Relaxed structures: amorphous Zn68Ga32 oxide

A learned potential made each cell by melting and quenching, and DFT then relaxed it at 0 K.

A cell of the glass, with its volume free (Ga14O52Zn31), relaxed in r2SCAN+rVV10:
97
Lattice="10.5774 0 0 0 10.5774 0 0 0 10.5774" pbc="T T T"
O 6.195 9.967 0.034
O 8.381 1.807 0.233
O 8.938 6.545 0.155
Ga 7.185 6.117 0.414
Ga 1.867 0.459 0.478
O 3.678 0.543 0.724
Zn 9.51 4.667 0.679
O 7.531 4.33 0.824
Zn 1.944 3.75 1.038
Zn 1.098 6.707 1.244
Zn 4.417 7.701 1.18
Zn 9.813 9.362 1.417
Zn 4.583 2.148 1.591
O 6.134 6.9 1.612
O 0.65 0.172 1.787
O 0.501 4.861 1.777
O 2.947 6.656 1.853
Ga 6.304 10.106 1.877
Zn 7.905 1.709 2.114
O 3.256 3.244 2.299
O 0.129 7.935 2.348
O 8.145 10.106 2.334
O 6.022 1.248 2.597
O 5.047 8.99 2.605
Zn 0.218 1.3 3.24
Zn 6.268 7.464 3.411
O 9.103 2.113 3.482
Ga 3.188 6.551 3.646
Zn 0.318 5.408 3.724
O 9.065 5.106 4.024
Ga 0.704 8.493 3.977
Zn 4.047 9.731 3.996
Zn 2.794 3.323 4.124
Zn 8.66 9.927 4.214
O 6.647 3.411 4.327
O 2.567 8.286 4.293
O 4.851 6.513 4.385
Zn 5.413 1.962 4.513
Ga 8.453 3.482 4.505
O 2.105 5.315 4.519
O 7.649 8.139 4.522
O 0.148 10.167 4.509
O 3.768 0.892 4.703
O 1.179 2.33 4.663
Zn 5.693 4.916 4.992
O 10.513 7.15 5.02
Zn 1.828 0.591 5.23
Zn 8.576 6.569 5.184
O 4.13 3.716 5.487
O 4.894 9.196 5.798
O 8.025 10.49 5.918
Zn 6.701 8.726 6.129
Zn 3.229 8.3 6.225
Zn 0.355 2.856 6.348
O 8.987 3.153 6.305
O 7.076 5.784 6.255
Zn 2.918 5.066 6.41
O 5.738 1.56 6.53
O 2.531 10.153 6.688
Ga 4.367 0.233 6.771
Zn 7.657 1.715 6.832
Zn 0.446 7.281 6.816
Zn 4.748 3.08 7.293
O 1.517 4.133 7.378
O 2.319 7.225 7.493
Ga 8.761 9.809 7.494
O 4.538 5.029 7.742
O 10.373 8.946 7.677
Zn 8.936 4.485 7.801
O 0.695 1.694 7.895
Ga 6.359 5.471 7.881
O 9.759 6.279 7.938
O 7.451 8.547 7.932
Zn 1.076 10.414 7.963
O 3.628 1.852 8.341
O 8.57 0.869 8.385
O 7.12 3.789 8.397
O 4.824 10.036 8.42
Ga 2.077 2.801 8.76
Zn 0.799 5.247 8.939
Ga 2.303 8.108 9.216
Zn 5.855 8.511 9.158
O 9.931 3.953 9.446
O 6.208 6.452 9.422
Ga 9.636 7.609 9.365
Zn 9.982 1.99 9.48
Zn 3.925 5.688 9.479
O 1.822 9.809 9.647
Ga 4.659 0.741 9.719
O 2.511 4.447 9.838
O 0.908 7.055 9.893
O 3.942 7.607 9.868
Zn 7.934 0.007 10.051
Ga 7.132 3.061 10.131
O 9.313 9.252 10.16
O 1.308 2.137 10.424
O 5.498 2.293 10.375

A cell of the glass, with its volume free (Ga14O52Zn31), relaxed in r2SCAN+rVV10:
97
Lattice="10.5139 0 0 0 10.5139 0 0 0 10.5139" pbc="T T T"
O 6.966 7.054 0.019
Ga 1.245 1.94 0.133
Ga 4.049 4.863 0.341
O 10.127 6.193 0.261
O 7.453 4.322 0.515
O 3.917 10.435 0.492
O 9.247 9.137 0.645
Zn 0.635 4.669 0.79
O 0.881 0.354 0.894
O 4.349 3.092 0.908
Zn 6.258 2.97 1.163
O 1.849 8.161 1.289
Zn 10.443 7.567 1.527
O 6.777 1.202 1.553
O 1.626 2.978 1.672
Zn 6.123 6.947 1.731
O 4.446 5.828 1.862
Zn 2.393 10.087 1.86
Zn 5.424 10.395 1.891
Ga 8.127 4.736 2.284
Zn 3.376 7.601 2.319
O 9.914 4.264 2.37
O 5.16 8.523 2.426
Zn 9.083 9.922 2.409
Zn 3.383 2.588 2.576
O 7.706 6.435 2.701
O 3.905 0.787 3.004
Ga 0.253 2.758 2.962
O 6.995 3.437 3.086
O 9.495 1.383 3.179
Ga 7.563 1.524 3.26
O 9.937 8.231 3.261
O 7.472 10.089 3.461
Zn 4.125 5.447 3.803
O 1.871 9.796 3.855
O 2.841 6.978 4.093
Zn 6.216 8.544 4.085
O 3.951 3.565 4.226
Zn 8.721 6.989 4.293
O 1.363 2.23 4.357
Ga 3.293 0.171 4.625
Ga 0.514 8.85 4.602
Zn 5.855 3.222 4.724
O 5.415 6.549 4.846
O 7.091 1.648 5.103
Zn 10.391 1.316 5.207
O 1.317 4.734 5.288
O 8.582 5.396 5.336
O 4.557 9.41 5.277
Ga 3.984 7.636 5.4
O 7.616 8.188 5.376
Ga 2.525 3.249 5.521
Zn 7.909 10.224 5.453
O 9.943 10.056 5.652
Zn 6.821 5.76 6.029
O 0.555 7.7 6.018
O 3.171 1.283 6.108
Zn 10.018 4.542 6.165
Ga 1.599 6.208 6.36
O 9.761 2.629 6.487
O 6.254 3.901 6.499
Zn 7.761 2.674 6.712
O 3.197 6.938 6.906
Zn 5.019 0.164 6.957
O 3.087 3.902 7.178
O 6.905 10.209 7.164
Zn 7.219 8.289 7.267
Zn 10.425 8.989 7.408
O 6.274 6.69 7.738
Zn 4.86 3.466 7.782
O 0.562 5.446 7.796
Zn 2.417 0.628 7.9
O 3.769 9.777 8.149
Zn 10.029 1.736 8.207
O 0.535 0.153 8.339
Zn 4.419 6.536 8.272
O 5.248 1.71 8.471
O 8.798 8.133 8.481
O 8.171 2.108 8.627
Zn 1.793 4.052 8.624
O 8.521 5.232 8.61
Zn 6.91 0.739 8.896
Ga 9.936 6.519 8.923
O 0.786 7.968 9.005
O 2.443 2.112 9.268
O 5.14 4.87 9.316
Ga 6.881 5.699 9.313
Zn 8.71 3.632 9.734
Ga 4.549 9.236 9.719
O 0.078 3.132 9.794
O 4.097 7.479 9.945
O 6.399 9.685 9.902
Zn 4.178 1.627 10.059
Zn 2.185 7.213 10.055
Ga 7.866 8.565 10.092
Zn 0.397 9.568 10.069
O 2.323 5.172 10.256

A cell of the glass, with its volume free (Ga14O51Zn30), relaxed in r2SCAN+rVV10:
95
Lattice="10.6351 0 0 0 10.6351 0 0 0 10.6351" pbc="T T T"
Zn 8.453 1.062 0.05
O 6.812 2.146 0.035
O 4.018 5.632 0.045
O 5.922 8.239 0.002
O 1.346 3.504 0.139
Zn 10.087 3.359 0.338
Ga 9.183 8.673 0.582
O 3.103 8.221 0.758
O 0.282 9.248 0.893
O 8.049 10.053 0.862
O 2.373 1.03 1.13
Zn 8.107 5.447 1.151
Zn 0.574 0.407 1.424
Zn 6.499 9.102 1.504
O 9.779 1.618 1.678
Ga 6.205 2.63 1.671
Zn 4.708 5.005 1.71
O 8.864 7.239 1.724
O 4.411 3.084 1.887
O 9.74 4.529 1.928
Zn 0.06 6.172 1.906
O 6.722 4.432 2.005
Ga 2.987 2.106 2.521
Zn 3.22 7.601 2.61
O 6.568 1.307 2.917
O 1.487 6.762 2.953
Zn 8.495 0.913 3.147
Zn 10.473 3.088 3.05
O 4.466 6.158 3.21
O 6.457 8.789 3.333
O 1.688 3.001 3.436
Zn 8.472 8.14 3.586
O 3.872 1.074 3.827
Zn 7.743 4.466 3.765
O 9.161 9.879 3.813
Zn 5.304 10.211 3.913
O 3.624 8.957 3.991
O 8.789 2.836 4.06
Zn 6.008 7.035 4.079
O 7.842 6.367 4.317
Zn 5.463 2.122 4.394
Zn 2.437 10.377 4.477
Ga 1.4 6.117 4.628
O 0.98 0.709 4.944
O 5.904 3.917 4.886
Zn 4.275 5.176 5.004
O 10.499 5.358 5.293
Zn 1.872 2.474 5.357
O 2.459 4.792 5.466
Zn 10.069 10.316 5.471
O 5.875 0.557 5.675
O 4.919 7.023 5.73
O 1.864 7.519 5.797
Ga 3.548 8.224 5.781
Zn 9.43 2.89 5.854
Zn 8.833 6.055 6.141
O 3.597 2.388 6.543
O 3.25 9.94 6.478
O 9.25 1.083 6.653
Ga 6.455 3.791 6.664
O 9.803 8.779 6.65
Ga 4.414 0.741 6.808
O 0.532 3.027 6.768
O 8.246 4.199 6.845
Ga 0.971 4.818 6.896
Zn 7.42 0.712 6.963
O 7.581 7 7.324
Zn 0.729 7.885 7.314
O 5.149 4.785 7.475
Zn 5.711 6.685 7.518
O 10.482 6.098 7.741
O 6.596 2.342 7.832
Ga 3.656 3.746 7.872
Ga 8.455 8.52 7.858
Zn 10.611 1.525 8.021
O 2.273 4.87 8.227
O 7.388 9.935 8.268
Zn 2.666 10.085 8.433
O 4.486 7.843 8.453
O 4.574 0.231 8.621
Zn 8.159 3.432 8.744
O 1.683 8.531 8.828
O 1.522 0.915 8.953
Zn 5.749 9.3 8.961
Zn 5.455 1.815 9.402
Ga 9.869 6.208 9.433
O 9.439 2.183 9.485
O 3.83 2.83 9.485
O 9.206 7.948 9.514
O 8.716 4.899 9.988
Ga 2.287 2.056 10.167
Zn 2.231 5.089 10.178
Ga 4.338 7.371 10.248
O 0.712 6.437 10.627
Ga 1.459 8.198 10.583
